Relaxed point defects in La5N4 (Immm)

Each is one defect in a periodic cell, named by the atoms that it adds and removes. Nearby atoms may have rearranged, and its site needn't be the most stable one. Unless it was free, the lattice is the bulk crystal's, which may come from another functional.

One N vacancy (La30N23), relaxed in r2SCAN:
53
Lattice="11.1361 0 0 3.712 10.6496 0 -5.5681 2.6624 9.443" pbc="T T T"
La 11.124 5.34 0.007
La 11.135 10.65 0.039
N 13.001 10.628 1.847
N 9.272 10.665 1.85
N 1.851 5.286 1.868
N 9.281 5.324 1.851
N 5.57 5.371 1.867
La 5.557 2.665 2.067
La 9.294 2.666 2.064
La 1.854 2.85 2.127
La 5.57 7.802 2.126
La 1.859 7.984 2.082
La 9.272 7.985 2.079
N 0.001 2.647 3.718
N 3.71 2.654 3.719
N 7.426 2.658 3.683
N 3.705 7.999 3.708
N 7.43 8.004 3.706
N 11.135 7.992 3.695
La -0.022 5.349 3.796
La 3.71 5.324 3.826
La 7.447 5.297 3.789
La 3.64 10.648 3.827
La 7.497 10.656 3.828
La 11.135 10.652 3.753
La -1.861 2.663 5.644
La 5.577 2.668 5.647
La 1.852 2.655 5.703
N -1.858 5.327 5.736
La 1.848 7.988 5.686
La 5.576 7.988 5.699
La 9.279 7.986 5.683
N 1.908 10.647 5.675
N 9.23 10.648 5.673
N 5.566 10.651 5.741
N 1.86 5.322 5.752
N 5.565 5.328 5.75
La 0 10.662 7.349
La 0 5.35 7.371
La 3.708 5.346 7.38
La 7.427 5.308 7.381
La 3.72 10.624 7.381
La 7.415 10.627 7.381
N -3.711 2.647 7.552
N -0.031 2.658 7.625
N 3.743 2.662 7.627
N -0.008 7.989 7.587
N 3.716 7.989 7.593
N 7.427 8.002 7.595
La 5.476 2.644 9.283
La -1.765 2.654 9.28
La -1.855 7.998 9.408
La 1.866 7.982 9.44
